Relaxed surfaces of CuCo3Ga4 (P4/mmm)

Miller indices refer to the conventional cell with roughly a = 2.9 Å, c = 11.6 Å. A slab's termination, or an adsorbate's site, needn't be the most stable one. Unless it was free, the lattice is the bulk crystal's, which may come from another functional.

A (001) slab (12 Co, 4 Cu and 16 Ga atoms), relaxed in RPBE:
32
Lattice="2.9191 0 0 0 5.8382 0 0 0 38.1871" pbc="T T F"
Cu 0 0 7.211
Ga 1.46 1.473 8.614
Ga 1.46 4.365 8.614
Co 0 2.919 10.075
Co 0 0 10.256
Ga 1.46 1.477 11.593
Ga 1.46 4.362 11.593
Co 0 0 13.09
Co 0 2.919 13.062
Ga 1.46 1.461 14.527
Ga 1.46 4.377 14.527
Co 0 0 15.994
Co 0 2.919 15.994
Ga 1.46 1.459 17.43
Ga 1.46 4.379 17.43
Cu 0 0 19.093
Cu 0 2.919 19.094
Ga 1.46 1.46 20.757
Ga 1.46 4.379 20.757
Co 0 0 22.193
Co 0 2.919 22.194
Ga 1.46 1.459 23.661
Ga 1.46 4.38 23.661
Co 0 0 25.124
Co 0 2.919 25.098
Ga 1.46 1.442 26.594
Ga 1.46 4.396 26.594
Co 0 2.919 27.931
Co 0 0 28.114
Ga 1.46 1.446 29.573
Ga 1.46 4.393 29.573
Cu 0 2.919 30.973

A (001) slab with H added as an adsorbate (24 Co, 8 Cu, 32 Ga and 1 H atoms, net moment 0.3 μB), relaxed in RPBE with the first 54 atoms held:
65
Lattice="5.8382 0 0 0 5.8382 0 0 0 38.1871" pbc="T T F"
Cu 0 0 5.961
Cu 2.919 0 5.961
Ga 1.46 1.473 7.364
Ga 4.379 1.473 7.364
Ga 1.46 4.365 7.364
Ga 4.379 4.365 7.364
Co 0 2.919 8.825
Co 2.919 2.919 8.825
Co 0 0 9.006
Co 2.919 0 9.006
Ga 1.46 1.477 10.343
Ga 4.379 1.477 10.343
Ga 1.46 4.362 10.343
Ga 4.379 4.362 10.343
Co 0 0 11.84
Co 2.919 0 11.84
Co 0 2.919 11.812
Co 2.919 2.919 11.812
Ga 1.46 1.461 13.277
Ga 4.379 1.461 13.277
Ga 1.46 4.377 13.277
Ga 4.379 4.377 13.277
Co 0 0 14.744
Co 2.919 0 14.744
Co 0 2.919 14.744
Co 2.919 2.919 14.744
Ga 1.46 1.459 16.18
Ga 4.379 1.459 16.18
Ga 1.46 4.379 16.18
Ga 4.379 4.379 16.18
Cu 0 0 17.843
Cu 2.919 0 17.843
Cu 0 2.919 17.844
Cu 2.919 2.919 17.844
Ga 1.46 1.46 19.507
Ga 4.379 1.46 19.507
Ga 1.46 4.379 19.507
Ga 4.379 4.379 19.507
Co 0 0 20.943
Co 2.919 0 20.943
Co 0 2.919 20.944
Co 2.919 2.919 20.944
Ga 1.46 1.459 22.411
Ga 4.379 1.459 22.411
Ga 1.46 4.38 22.411
Ga 4.379 4.38 22.411
Co 0 2.919 23.848
Co 2.919 2.919 23.848
Co 0 0 23.874
Co 2.919 0 23.874
Ga 1.46 1.442 25.344
Ga 4.379 1.442 25.344
Ga 1.46 4.396 25.344
Ga 4.379 4.396 25.344
Co 0.001 2.92 26.737
Co 2.918 2.92 26.737
Co 0.054 0 26.824
Co 2.865 0 26.824
Ga 4.379 1.399 28.166
Ga 4.379 4.439 28.165
Ga 1.46 1.451 28.387
Ga 1.46 4.391 28.39
Cu 3.063 2.919 29.681
Cu 5.695 2.919 29.681
H 4.379 2.927 30.71
